Relaxed surfaces of LaC8Ta8 (Cmmm)

Miller indices refer to the conventional cell with roughly a = 4.4 Å, b = 24.2 Å, c = 4.4 Å. A slab's termination, or an adsorbate's site, needn't be the most stable one. Unless it was free, the lattice is the bulk crystal's, which may come from another functional.

A (010) slab (8 C, 1 La and 8 Ta atoms, net moment 0.5 μB), relaxed in r2SCAN with the first 6 atoms held:
17
Lattice="4.4281 0 0 0 4.4301 0 0 0 25.1542" pbc="T T F"
Ta 2.214 0 10.673
Ta 0 2.215 10.668
C 2.214 0 12.75
C 0 2.215 12.74
Ta 0 0 12.828
Ta 2.214 2.215 12.859
La 0 0 7.979
C 0 0 10.471
C 2.214 2.215 10.481
Ta 2.214 0 14.944
Ta 0 2.215 14.944
C 0 0 15.078
C 2.214 2.215 15.06
Ta 0 0 17.122
Ta 2.214 2.215 17.109
C 2.214 0 17.309
C 0 2.215 17.308
